Relaxed structures from a DFT study of these cases:
- a 2-atom Co cluster on TiN(111), with a full layer of NH in the places of the next N
- a single Co adatom on TiN(111), with a full layer of NH in the places of the next N
- a 3-atom Co cluster on TiN(111), with a full layer of NH in the places of the next N
- a 4-atom Co cluster on TiN(111), with a full layer of NH in the places of the next N
- a 5-atom Co cluster on TiN(111), with a full layer of NH in the places of the next N
- a 6-atom Co cluster on TiN(111), with a full layer of NH in the places of the next N

They can include metastable forms and reference structures, such as a clean host or a free molecule. Learned potentials proposed many of the starting structures, and made any amorphous part.

A slab (Co3H12N48O12Ti48), relaxed in r2SCAN+rVV10 with the first 48 atoms held:
123
Lattice="10.3475 0 0 -5.1737 8.9612 0 0 0 28.9" pbc="T T F"
O 1.725 0 2
O 6.898 0 2
O -0.862 1.494 2
O 4.311 1.494 2
O 1.725 2.987 2
O 6.898 2.987 2
O -0.862 4.481 2
O 4.311 4.481 2
O -3.449 5.974 2
O 1.725 5.974 2
O -0.862 7.468 2
O 4.311 7.468 2
Ti 3.449 0 2.95
Ti 8.623 0 2.95
Ti 0.862 1.494 2.95
Ti 6.036 1.494 2.95
Ti -1.725 2.987 2.95
Ti 3.449 2.987 2.95
Ti 0.862 4.481 2.95
Ti 6.036 4.481 2.95
Ti -1.725 5.974 2.95
Ti 3.449 5.974 2.95
Ti -4.312 7.468 2.95
Ti 0.862 7.468 2.95
N 0 0 4.17
N 5.174 0 4.17
N 2.587 1.494 4.17
N 7.761 1.494 4.17
N 0 2.987 4.17
N 5.174 2.987 4.17
N -2.587 4.481 4.17
N 2.587 4.481 4.17
N 0 5.974 4.17
N 5.174 5.974 4.17
N -2.587 7.468 4.17
N 2.587 7.468 4.17
Ti 1.725 0 5.389
Ti 6.898 0 5.389
Ti -0.862 1.494 5.389
Ti 4.311 1.494 5.389
Ti 1.725 2.987 5.389
Ti 6.898 2.987 5.389
Ti -0.862 4.481 5.389
Ti 4.311 4.481 5.389
Ti -3.449 5.974 5.389
Ti 1.725 5.974 5.389
Ti -0.862 7.468 5.389
Ti 4.311 7.468 5.389
N 3.458 -0.001 6.614
N 8.623 0 6.607
N 0.868 1.494 6.605
N 6.032 1.498 6.605
N -1.728 2.993 6.605
N 3.449 2.987 6.611
N 0.857 4.472 6.614
N 6.031 4.488 6.614
N -1.725 5.974 6.611
N 3.446 5.968 6.606
N -4.306 7.467 6.605
N 0.859 7.462 6.605
Ti 5.198 -0.001 7.849
Ti 2.583 1.497 7.826
Ti 7.74 1.527 7.812
Ti -0.013 2.964 7.849
Ti 5.172 2.981 7.826
Ti -2.582 4.479 7.826
Ti 2.591 4.481 7.826
Ti -0.002 5.978 7.826
Ti 5.161 5.995 7.849
Ti 2.566 7.432 7.812
Ti -2.591 7.463 7.826
Ti -5.134 8.96 7.812
N 6.888 -0.001 9
N -0.858 1.502 9
N 4.316 7.458 9
N 1.766 -0.001 9.071
N 4.345 1.502 9.057
N 1.715 2.953 9.057
N 6.877 3.023 9.071
N -0.887 4.455 9.057
N 4.286 4.504 9.057
N 1.703 5.937 9.072
N -3.458 6.007 9.057
N -0.829 7.458 9.057
Ti 8.623 -0.001 10.002
Ti 3.507 -0.001 10.246
Ti 0.833 4.43 10.246
Ti 6.006 4.531 10.246
Ti 0.894 1.441 10.329
Ti 6.065 1.546 10.329
Ti 3.449 2.986 10.276
Ti 8.562 2.988 10.328
Ti -1.725 5.973 10.276
Ti 3.388 5.971 10.329
Ti 0.891 7.413 10.329
Ti -4.281 7.519 10.329
N 2.653 1.49 11.353
N 5.142 3.045 11.352
N 2.551 4.423 11.352
N 7.725 4.536 11.352
N -0.032 5.915 11.352
N -2.521 7.469 11.352
N 5.281 -0.001 11.482
N -0.055 2.893 11.482
N 5.119 6.067 11.482
N 0.387 -0.001 11.848
N 7.566 1.829 11.849
N 2.393 7.131 11.848
Co 7.194 -0.001 11.919
Co 9.337 1.237 11.92
Co 4.163 7.723 11.919
H 4.782 0.002 12.37
H 2.627 1.527 12.367
H 5.126 3.007 12.367
H 0.196 3.327 12.369
H 2.6 4.431 12.366
H -2.576 4.531 12.367
H 5.371 5.635 12.37
H -0.048 5.959 12.367
H -2.544 7.436 12.367
H 7.221 2.425 12.604
H 2.049 6.537 12.605
H -4.096 8.96 12.603

A slab (Co3H12N48O12Ti48, net moment 6.4 μB), relaxed in r2SCAN+rVV10 with the first 48 atoms held:
123
Lattice="10.3475 0 0 -5.1737 8.9612 0 0 0 28.9" pbc="T T F"
O 1.725 0 2
O 6.898 0 2
O -0.862 1.494 2
O 4.311 1.494 2
O 1.725 2.987 2
O 6.898 2.987 2
O -0.862 4.481 2
O 4.311 4.481 2
O -3.449 5.974 2
O 1.725 5.974 2
O -0.862 7.468 2
O 4.311 7.468 2
Ti 3.449 0 2.95
Ti 8.623 0 2.95
Ti 0.862 1.494 2.95
Ti 6.036 1.494 2.95
Ti -1.725 2.987 2.95
Ti 3.449 2.987 2.95
Ti 0.862 4.481 2.95
Ti 6.036 4.481 2.95
Ti -1.725 5.974 2.95
Ti 3.449 5.974 2.95
Ti -4.312 7.468 2.95
Ti 0.862 7.468 2.95
N 0 0 4.17
N 5.174 0 4.17
N 2.587 1.494 4.17
N 7.761 1.494 4.17
N 0 2.987 4.17
N 5.174 2.987 4.17
N -2.587 4.481 4.17
N 2.587 4.481 4.17
N 0 5.974 4.17
N 5.174 5.974 4.17
N -2.587 7.468 4.17
N 2.587 7.468 4.17
Ti 1.725 0 5.389
Ti 6.898 0 5.389
Ti -0.862 1.494 5.389
Ti 4.311 1.494 5.389
Ti 1.725 2.987 5.389
Ti 6.898 2.987 5.389
Ti -0.862 4.481 5.389
Ti 4.311 4.481 5.389
Ti -3.449 5.974 5.389
Ti 1.725 5.974 5.389
Ti -0.862 7.468 5.389
Ti 4.311 7.468 5.389
N 3.454 0.001 6.615
N 8.624 0 6.609
N 0.869 1.491 6.608
N 6.036 1.494 6.619
N 3.448 2.988 6.609
N 8.622 2.981 6.605
N 0.863 4.482 6.603
N 6.031 4.477 6.605
N -1.726 5.971 6.605
N 3.443 5.978 6.609
N -4.311 7.469 6.603
N 0.861 7.472 6.615
Ti 2.604 1.496 7.848
Ti 7.777 1.479 7.84
Ti 0.005 2.989 7.805
Ti 5.153 2.994 7.84
Ti 2.578 4.488 7.822
Ti 7.755 4.471 7.814
Ti -0.007 5.96 7.817
Ti 5.173 5.98 7.805
Ti -2.596 7.454 7.816
Ti 2.58 7.484 7.847
Ti -5.162 8.957 7.822
Ti 5.176 0.005 7.865
N -0.846 1.484 9.048
N 1.739 2.993 9.047
N 6.889 2.971 9.046
N -0.865 4.473 9.038
N 4.295 4.49 9.048
N 1.716 5.979 9.044
N 6.892 5.968 9.038
N -0.865 7.463 9.043
N 4.309 7.483 9.047
N -3.441 8.956 9.043
N 6.901 0.01 9.083
N 4.318 1.501 9.083
Ti 0.838 1.501 10.238
Ti -1.705 3.016 10.236
Ti 6.052 4.512 10.235
Ti 3.468 5.957 10.238
Ti 8.625 0.007 10.328
Ti 6.063 1.541 10.262
Ti 3.454 2.992 10.328
Ti 0.875 4.477 10.264
Ti -1.718 5.986 10.268
Ti 0.879 7.437 10.27
Ti 6.026 7.476 10.264
Ti -1.76 8.96 10.268
N 0.002 2.989 11.343
N -2.586 4.483 11.337
N 5.174 5.977 11.343
N 0.016 0.007 11.362
N 7.793 1.538 11.436
N 5.197 3.038 11.436
N 2.585 4.498 11.362
N -0.004 5.951 11.352
N -2.605 7.453 11.352
N 2.573 1.499 11.467
N 2.6 7.458 11.468
N -0.125 8.747 11.545
H -0.517 8.07 12.204
Co 6.846 0.052 12.263
H 1.982 1.489 12.298
Co 4.384 1.479 12.267
H 8.028 2.062 12.28
H 5.534 3.504 12.279
H -2.549 4.547 12.35
H 2.89 6.942 12.298
H -0.008 3.021 12.358
H 2.576 4.481 12.377
H 0.024 5.882 12.365
H 5.207 5.984 12.358
H -2.679 7.444 12.365
H 5.178 8.952 12.377
Co 5.785 1.066 14.159

A slab (Co3H12N48O12Ti48, net moment 6.5 μB), relaxed in r2SCAN+rVV10 with the first 48 atoms held:
123
Lattice="10.3475 0 0 -5.1737 8.9612 0 0 0 28.9" pbc="T T F"
O 1.725 0 2
O 6.898 0 2
O -0.862 1.494 2
O 4.311 1.494 2
O 1.725 2.987 2
O 6.898 2.987 2
O -0.862 4.481 2
O 4.311 4.481 2
O -3.449 5.974 2
O 1.725 5.974 2
O -0.862 7.468 2
O 4.311 7.468 2
Ti 3.449 0 2.95
Ti 8.623 0 2.95
Ti 0.862 1.494 2.95
Ti 6.036 1.494 2.95
Ti -1.725 2.987 2.95
Ti 3.449 2.987 2.95
Ti 0.862 4.481 2.95
Ti 6.036 4.481 2.95
Ti -1.725 5.974 2.95
Ti 3.449 5.974 2.95
Ti -4.312 7.468 2.95
Ti 0.862 7.468 2.95
N 0 0 4.17
N 5.174 0 4.17
N 2.587 1.494 4.17
N 7.761 1.494 4.17
N 0 2.987 4.17
N 5.174 2.987 4.17
N -2.587 4.481 4.17
N 2.587 4.481 4.17
N 0 5.974 4.17
N 5.174 5.974 4.17
N -2.587 7.468 4.17
N 2.587 7.468 4.17
Ti 1.725 0 5.389
Ti 6.898 0 5.389
Ti -0.862 1.494 5.389
Ti 4.311 1.494 5.389
Ti 1.725 2.987 5.389
Ti 6.898 2.987 5.389
Ti -0.862 4.481 5.389
Ti 4.311 4.481 5.389
Ti -3.449 5.974 5.389
Ti 1.725 5.974 5.389
Ti -0.862 7.468 5.389
Ti 4.311 7.468 5.389
N 8.624 0.001 6.603
N 0.853 1.499 6.61
N 6.034 1.491 6.606
N -1.727 2.992 6.615
N 3.449 2.989 6.603
N 0.863 4.479 6.608
N 6.041 4.481 6.615
N -1.725 5.974 6.616
N 3.458 5.97 6.61
N 0.864 7.462 6.603
N 6.034 7.467 6.607
N -1.73 8.96 6.603
Ti 10.341 0.001 7.821
Ti 2.584 1.5 7.807
Ti 7.757 1.48 7.82
Ti 5.163 2.978 7.82
Ti 2.592 4.476 7.822
Ti 0.02 5.959 7.834
Ti -2.61 7.477 7.834
Ti 2.593 7.469 7.807
Ti -0.007 8.95 7.811
Ti -0.014 3.005 7.852
Ti -2.585 4.485 7.868
Ti 5.196 5.971 7.853
N 1.705 0.011 9.048
N 4.303 1.488 9.036
N 9.473 1.499 9.049
N 1.718 3.004 9.049
N 6.895 2.98 9.047
N 4.322 4.473 9.049
N 1.743 5.963 9.049
N -0.865 7.463 9.032
N 4.329 7.47 9.049
N 1.724 8.951 9.036
N -0.86 4.489 9.075
N -3.442 5.98 9.077
Ti 3.459 0.036 10.232
Ti 0.87 1.481 10.241
Ti -1.682 6.05 10.211
Ti 3.434 5.974 10.241
Ti 0.889 7.493 10.233
Ti 6.035 1.491 10.261
Ti 3.436 2.995 10.269
Ti 8.616 2.966 10.291
Ti 0.859 4.491 10.325
Ti 6.02 4.463 10.288
Ti -4.301 7.47 10.325
Ti 3.463 8.954 10.27
N 7.751 1.444 11.346
N 2.581 1.496 11.342
N 5.136 2.954 11.346
N 2.593 7.463 11.343
N -0.002 8.957 11.334
N -0.002 0.016 11.362
N 2.602 4.487 11.361
N 0.026 6.016 11.431
N -2.563 7.515 11.43
N 0.006 2.992 11.471
N 5.179 5.979 11.47
N 7.563 4.145 11.654
Co -0.994 4.558 12.224
Co -3.313 5.915 12.236
H 5.205 0.054 12.348
H 0.295 2.499 12.315
H 7.187 3.498 12.348
H 4.609 5.976 12.315
H 0.235 6.547 12.278
H -2.203 7.958 12.276
H 7.768 1.39 12.36
H 2.611 1.49 12.357
H 5.079 2.943 12.36
H 2.574 4.474 12.376
H 2.574 7.488 12.358
H 5.173 8.949 12.377
Co -1.922 5.651 14.162

A slab (Co3H12N48O12Ti48), relaxed in RPBE with the first 48 atoms held:
123
Lattice="10.3475 0 0 -5.1737 8.9612 0 0 0 28.9" pbc="T T F"
O 1.725 0 2
O 6.898 0 2
O -0.862 1.494 2
O 4.311 1.494 2
O 1.725 2.987 2
O 6.898 2.987 2
O -0.862 4.481 2
O 4.311 4.481 2
O -3.449 5.974 2
O 1.725 5.974 2
O -0.862 7.468 2
O 4.311 7.468 2
Ti 3.449 0 2.95
Ti 8.623 0 2.95
Ti 0.862 1.494 2.95
Ti 6.036 1.494 2.95
Ti -1.725 2.987 2.95
Ti 3.449 2.987 2.95
Ti 0.862 4.481 2.95
Ti 6.036 4.481 2.95
Ti -1.725 5.974 2.95
Ti 3.449 5.974 2.95
Ti -4.312 7.468 2.95
Ti 0.862 7.468 2.95
N 0 0 4.17
N 5.174 0 4.17
N 2.587 1.494 4.17
N 7.761 1.494 4.17
N 0 2.987 4.17
N 5.174 2.987 4.17
N -2.587 4.481 4.17
N 2.587 4.481 4.17
N 0 5.974 4.17
N 5.174 5.974 4.17
N -2.587 7.468 4.17
N 2.587 7.468 4.17
Ti 1.725 0 5.389
Ti 6.898 0 5.389
Ti -0.862 1.494 5.389
Ti 4.311 1.494 5.389
Ti 1.725 2.987 5.389
Ti 6.898 2.987 5.389
Ti -0.862 4.481 5.389
Ti 4.311 4.481 5.389
Ti -3.449 5.974 5.389
Ti 1.725 5.974 5.389
Ti -0.862 7.468 5.389
Ti 4.311 7.468 5.389
N 3.458 0 6.647
N 8.623 0 6.642
N 0.869 1.494 6.639
N 6.033 1.5 6.639
N -1.728 2.993 6.639
N 3.449 2.987 6.645
N 0.858 4.473 6.647
N 6.032 4.488 6.647
N -1.724 5.974 6.645
N 3.446 5.969 6.639
N -4.305 7.468 6.639
N 0.859 7.462 6.639
Ti 0.037 0 7.87
Ti 5.202 0 7.909
Ti 2.585 1.496 7.884
Ti 7.742 1.526 7.87
Ti -0.014 2.963 7.909
Ti 5.173 2.984 7.884
Ti -2.584 4.48 7.884
Ti 2.59 4.481 7.884
Ti -0.001 5.978 7.884
Ti 5.16 5.998 7.909
Ti 2.568 7.436 7.87
Ti -2.589 7.465 7.884
N 1.762 0 9.15
N 6.891 0 9.084
N -0.859 1.5 9.084
N 4.348 1.504 9.129
N 1.715 2.951 9.129
N 6.88 3.02 9.15
N -0.889 4.455 9.129
N 4.285 4.507 9.129
N 1.706 5.942 9.15
N -3.458 6.011 9.129
N -0.826 7.458 9.129
N 4.315 7.462 9.084
Ti 8.623 0 10.104
Ti 3.509 0 10.334
Ti 0.833 4.429 10.334
Ti 6.006 4.532 10.334
Ti 0.899 1.444 10.434
Ti 6.061 1.55 10.434
Ti 3.449 2.987 10.363
Ti 8.562 2.994 10.434
Ti -1.724 5.974 10.363
Ti 3.388 5.968 10.433
Ti 0.887 7.412 10.434
Ti -4.275 7.518 10.434
N 2.66 1.494 11.47
N 5.138 3.05 11.47
N 2.551 4.418 11.47
N -2.623 4.543 11.47
N -0.036 5.912 11.47
N -2.514 7.468 11.47
N 5.262 0 11.612
N -0.044 2.911 11.612
N 5.13 6.051 11.612
N 0.404 0 12.006
N 7.559 1.843 12.005
N 2.385 7.118 12.005
Co 7.176 0 12.068
Co 9.347 1.253 12.068
Co 4.173 7.708 12.068
H 4.748 0.001 12.499
H 2.663 1.515 12.491
H 5.117 3.041 12.491
H 0.213 3.357 12.499
H 2.568 4.405 12.491
H -2.605 4.557 12.491
H 5.386 5.606 12.499
H -0.057 5.92 12.491
H -2.512 7.446 12.491
H 1.097 0 12.766
H 7.213 2.443 12.766
H 2.038 6.517 12.765

A slab (Co3H12N48O12Ti48, net moment 6 μB), relaxed in RPBE with the first 48 atoms held:
123
Lattice="10.3475 0 0 -5.1737 8.9612 0 0 0 28.9" pbc="T T F"
O 1.725 0 2
O 6.898 0 2
O -0.862 1.494 2
O 4.311 1.494 2
O 1.725 2.987 2
O 6.898 2.987 2
O -0.862 4.481 2
O 4.311 4.481 2
O -3.449 5.974 2
O 1.725 5.974 2
O -0.862 7.468 2
O 4.311 7.468 2
Ti 3.449 0 2.95
Ti 8.623 0 2.95
Ti 0.862 1.494 2.95
Ti 6.036 1.494 2.95
Ti -1.725 2.987 2.95
Ti 3.449 2.987 2.95
Ti 0.862 4.481 2.95
Ti 6.036 4.481 2.95
Ti -1.725 5.974 2.95
Ti 3.449 5.974 2.95
Ti -4.312 7.468 2.95
Ti 0.862 7.468 2.95
N 0 0 4.17
N 5.174 0 4.17
N 2.587 1.494 4.17
N 7.761 1.494 4.17
N 0 2.987 4.17
N 5.174 2.987 4.17
N -2.587 4.481 4.17
N 2.587 4.481 4.17
N 0 5.974 4.17
N 5.174 5.974 4.17
N -2.587 7.468 4.17
N 2.587 7.468 4.17
Ti 1.725 0 5.389
Ti 6.898 0 5.389
Ti -0.862 1.494 5.389
Ti 4.311 1.494 5.389
Ti 1.725 2.987 5.389
Ti 6.898 2.987 5.389
Ti -0.862 4.481 5.389
Ti 4.311 4.481 5.389
Ti -3.449 5.974 5.389
Ti 1.725 5.974 5.389
Ti -0.862 7.468 5.389
Ti 4.311 7.468 5.389
N 3.456 -0.001 6.648
N 0.874 1.488 6.646
N 6.035 1.492 6.647
N -1.721 2.982 6.634
N 3.447 2.987 6.641
N 0.864 4.482 6.638
N 6.03 4.481 6.634
N -1.725 5.974 6.639
N 3.438 5.981 6.646
N -4.311 7.47 6.638
N 0.858 7.473 6.648
N 3.45 8.959 6.641
Ti 5.176 0.004 7.926
Ti 2.614 1.489 7.915
Ti 7.78 1.482 7.88
Ti 0.007 2.988 7.862
Ti 5.154 2.999 7.88
Ti 2.585 4.476 7.879
Ti 7.754 4.469 7.863
Ti 0.001 5.967 7.88
Ti 5.171 5.981 7.862
Ti -2.594 7.465 7.879
Ti 2.569 7.489 7.915
Ti 5.171 8.957 7.88
N 6.901 0.01 9.147
N -0.84 1.481 9.123
N 4.318 1.501 9.146
N 1.742 2.986 9.123
N 6.901 2.992 9.095
N -0.862 4.467 9.105
N 4.29 4.494 9.123
N 1.709 5.985 9.13
N 6.886 5.968 9.105
N -0.865 7.462 9.129
N 4.301 7.483 9.123
N -3.432 8.953 9.13
Ti 0.87 1.488 10.344
Ti 6.084 1.579 10.271
Ti -1.695 3.003 10.327
Ti 6.034 4.513 10.328
Ti -1.735 5.955 10.344
Ti 3.441 5.978 10.343
Ti 8.616 0.013 10.434
Ti 3.463 2.989 10.432
Ti 0.876 4.468 10.362
Ti 0.824 7.449 10.418
Ti 6.018 7.473 10.362
Ti -1.721 8.918 10.416
N 7.756 4.472 11.448
N 0.012 0.003 11.48
N 0.009 2.977 11.46
N 2.583 4.493 11.48
N -0.018 5.894 11.462
N 5.161 5.978 11.46
N -2.647 7.412 11.461
N 2.601 1.492 11.598
N 7.787 1.533 11.554
N 5.194 3.034 11.554
N 2.579 7.479 11.603
N -0.258 8.518 11.891
Co 6.703 0.122 12.35
Co 4.519 1.389 12.353
H 7.974 2.058 12.415
H 5.548 3.456 12.419
H 2.09 1.498 12.484
H -0.007 2.998 12.481
H -2.562 4.525 12.467
H 2.589 4.474 12.501
H -0.018 5.848 12.481
H 5.186 5.973 12.48
H 2.843 7.034 12.486
H -2.688 7.389 12.48
H 5.169 8.959 12.501
H -0.619 7.893 12.616
Co 5.79 1.073 14.232

A slab (Co4H12N48O12Ti48, net moment 2.1 μB), relaxed in r2SCAN+rVV10 with the first 48 atoms held:
124
Lattice="10.3475 0 0 -5.1737 8.9612 0 0 0 28.9" pbc="T T F"
O 1.725 0 2
O 6.898 0 2
O -0.862 1.494 2
O 4.311 1.494 2
O 1.725 2.987 2
O 6.898 2.987 2
O -0.862 4.481 2
O 4.311 4.481 2
O -3.449 5.974 2
O 1.725 5.974 2
O -0.862 7.468 2
O 4.311 7.468 2
Ti 3.449 0 2.95
Ti 8.623 0 2.95
Ti 0.862 1.494 2.95
Ti 6.036 1.494 2.95
Ti -1.725 2.987 2.95
Ti 3.449 2.987 2.95
Ti 0.862 4.481 2.95
Ti 6.036 4.481 2.95
Ti -1.725 5.974 2.95
Ti 3.449 5.974 2.95
Ti -4.312 7.468 2.95
Ti 0.862 7.468 2.95
N 0 0 4.17
N 5.174 0 4.17
N 2.587 1.494 4.17
N 7.761 1.494 4.17
N 0 2.987 4.17
N 5.174 2.987 4.17
N -2.587 4.481 4.17
N 2.587 4.481 4.17
N 0 5.974 4.17
N 5.174 5.974 4.17
N -2.587 7.468 4.17
N 2.587 7.468 4.17
Ti 1.725 0 5.389
Ti 6.898 0 5.389
Ti -0.862 1.494 5.389
Ti 4.311 1.494 5.389
Ti 1.725 2.987 5.389
Ti 6.898 2.987 5.389
Ti -0.862 4.481 5.389
Ti 4.311 4.481 5.389
Ti -3.449 5.974 5.389
Ti 1.725 5.974 5.389
Ti -0.862 7.468 5.389
Ti 4.311 7.468 5.389
N 0.86 1.497 6.605
N 6.041 1.491 6.612
N -1.73 2.997 6.607
N 3.455 2.983 6.604
N 0.862 4.487 6.603
N 6.035 4.479 6.615
N -1.728 5.982 6.619
N 3.45 5.967 6.613
N 0.865 7.467 6.611
N 6.034 7.463 6.612
N -1.722 8.958 6.609
N 3.446 8.959 6.604
Ti 2.62 1.487 7.817
Ti 7.777 1.494 7.84
Ti -0.023 3.03 7.815
Ti 5.165 2.983 7.824
Ti 2.582 4.457 7.843
Ti 7.752 4.488 7.844
Ti 0.017 5.971 7.825
Ti 5.188 5.97 7.839
Ti 2.591 7.475 7.823
Ti 5.154 8.944 7.807
Ti -0.005 8.95 7.826
Ti -2.601 7.476 7.868
N 9.466 1.501 8.998
N 1.732 2.995 8.993
N -3.452 8.951 9.004
N 4.351 1.493 9.066
N 6.921 3.003 9.057
N 4.31 4.439 9.058
N -0.883 4.521 9.067
N 1.707 5.952 9.052
N 6.872 6 9.089
N 4.304 7.441 9.07
N -0.875 7.488 9.067
N 1.758 8.95 9.052
Ti 0.86 1.497 10.008
Ti 6.094 1.489 10.237
Ti 3.397 5.918 10.211
Ti 3.469 0.073 10.297
Ti 3.476 2.935 10.33
Ti -1.682 3.016 10.285
Ti 0.804 4.476 10.314
Ti 6.013 4.457 10.296
Ti -1.713 6.006 10.257
Ti 0.86 7.473 10.278
Ti 5.946 7.52 10.304
Ti 3.474 8.914 10.329
N 5.242 0.006 11.347
N 2.557 7.405 11.348
N 5.236 2.971 11.365
N 5.11 5.92 11.45
N -0.019 6.03 11.369
N 7.865 1.491 11.478
N 2.533 4.399 11.478
N 7.725 4.466 11.463
N -2.512 7.635 11.703
N -0.18 3.326 11.836
Co -0.567 1.503 11.919
N 2.981 1.496 11.854
Co 1.583 2.731 11.913
N 4.975 8.633 11.859
Co 1.574 0.271 11.957
Co -3.444 6.057 12.126
H 7.898 3.94 12.321
H 4.556 5.971 12.306
H 5.263 0.033 12.363
H 7.359 1.484 12.363
H 5.207 2.978 12.38
H 2.711 4.817 12.391
H 0.05 6.007 12.382
H 2.522 7.44 12.363
H -1.737 7.676 12.374
H 3.679 1.497 12.601
H -0.498 3.943 12.588
H 4.613 8.06 12.625

A slab (Co4H12N48O12Ti48, net moment 2.7 μB), relaxed in r2SCAN+rVV10 with the first 48 atoms held:
124
Lattice="10.3475 0 0 -5.1737 8.9612 0 0 0 28.9" pbc="T T F"
O 1.725 0 2
O 6.898 0 2
O -0.862 1.494 2
O 4.311 1.494 2
O 1.725 2.987 2
O 6.898 2.987 2
O -0.862 4.481 2
O 4.311 4.481 2
O -3.449 5.974 2
O 1.725 5.974 2
O -0.862 7.468 2
O 4.311 7.468 2
Ti 3.449 0 2.95
Ti 8.623 0 2.95
Ti 0.862 1.494 2.95
Ti 6.036 1.494 2.95
Ti -1.725 2.987 2.95
Ti 3.449 2.987 2.95
Ti 0.862 4.481 2.95
Ti 6.036 4.481 2.95
Ti -1.725 5.974 2.95
Ti 3.449 5.974 2.95
Ti -4.312 7.468 2.95
Ti 0.862 7.468 2.95
N 0 0 4.17
N 5.174 0 4.17
N 2.587 1.494 4.17
N 7.761 1.494 4.17
N 0 2.987 4.17
N 5.174 2.987 4.17
N -2.587 4.481 4.17
N 2.587 4.481 4.17
N 0 5.974 4.17
N 5.174 5.974 4.17
N -2.587 7.468 4.17
N 2.587 7.468 4.17
Ti 1.725 0 5.389
Ti 6.898 0 5.389
Ti -0.862 1.494 5.389
Ti 4.311 1.494 5.389
Ti 1.725 2.987 5.389
Ti 6.898 2.987 5.389
Ti -0.862 4.481 5.389
Ti 4.311 4.481 5.389
Ti -3.449 5.974 5.389
Ti 1.725 5.974 5.389
Ti -0.862 7.468 5.389
Ti 4.311 7.468 5.389
N 8.628 0 6.606
N 0.873 1.494 6.615
N 6.036 1.494 6.609
N -1.719 2.987 6.606
N 3.447 2.992 6.606
N 0.862 4.481 6.61
N 6.033 4.485 6.606
N -1.73 5.965 6.615
N 3.444 5.984 6.615
N -4.311 7.468 6.61
N 0.859 7.463 6.606
N -1.727 8.956 6.606
Ti 7.802 1.493 7.822
Ti -0.002 2.992 7.823
Ti 5.153 3.023 7.822
Ti 2.583 4.477 7.823
Ti 0.005 5.973 7.823
Ti 5.179 5.975 7.823
Ti -2.591 7.471 7.823
Ti -0.021 8.926 7.822
Ti 5.172 8.956 7.823
Ti 2.615 1.494 7.852
Ti 7.746 4.455 7.852
Ti 2.572 7.492 7.852
N 4.302 1.494 9.005
N 6.903 2.995 9.005
N 1.729 8.953 9.005
N -0.817 1.494 9.069
N 1.758 2.997 9.056
N -0.871 4.447 9.056
N 4.289 4.52 9.069
N 1.7 5.998 9.056
N 6.873 5.95 9.056
N -0.885 7.428 9.069
N 4.303 7.501 9.056
N -3.416 8.951 9.056
Ti 6.036 1.494 10.006
Ti 0.913 1.494 10.246
Ti -1.75 5.93 10.246
Ti 3.424 6.019 10.246
Ti 8.648 0.052 10.327
Ti 8.648 2.935 10.327
Ti 3.482 3.035 10.327
Ti 0.862 4.48 10.28
Ti 5.978 4.476 10.327
Ti -4.312 7.468 10.28
Ti 0.804 7.472 10.327
Ti -1.692 8.913 10.327
N 0.068 0.002 11.351
N 0.068 2.985 11.351
N 2.554 4.541 11.351
N -0.036 5.916 11.351
N 5.137 6.032 11.351
N -2.619 7.407 11.351
N 2.699 1.494 11.482
N 7.704 4.383 11.482
N 2.531 7.565 11.482
N 8.17 1.493 11.837
N 4.969 3.341 11.837
N -0.205 8.607 11.837
Co 6.751 0.255 11.961
Co 4.605 1.494 11.961
Co 6.751 2.732 11.961
H 2.193 1.494 12.367
H 0.045 3.013 12.366
H 2.543 4.508 12.366
H -2.39 4.821 12.366
H 0 5.923 12.366
H 5.174 6.026 12.366
H 2.784 7.127 12.367
H -2.631 7.442 12.366
H -5.129 8.937 12.366
H 8.86 1.494 12.588
H 4.624 3.939 12.588
H -0.549 8.01 12.588
Co 6.036 1.493 13.947
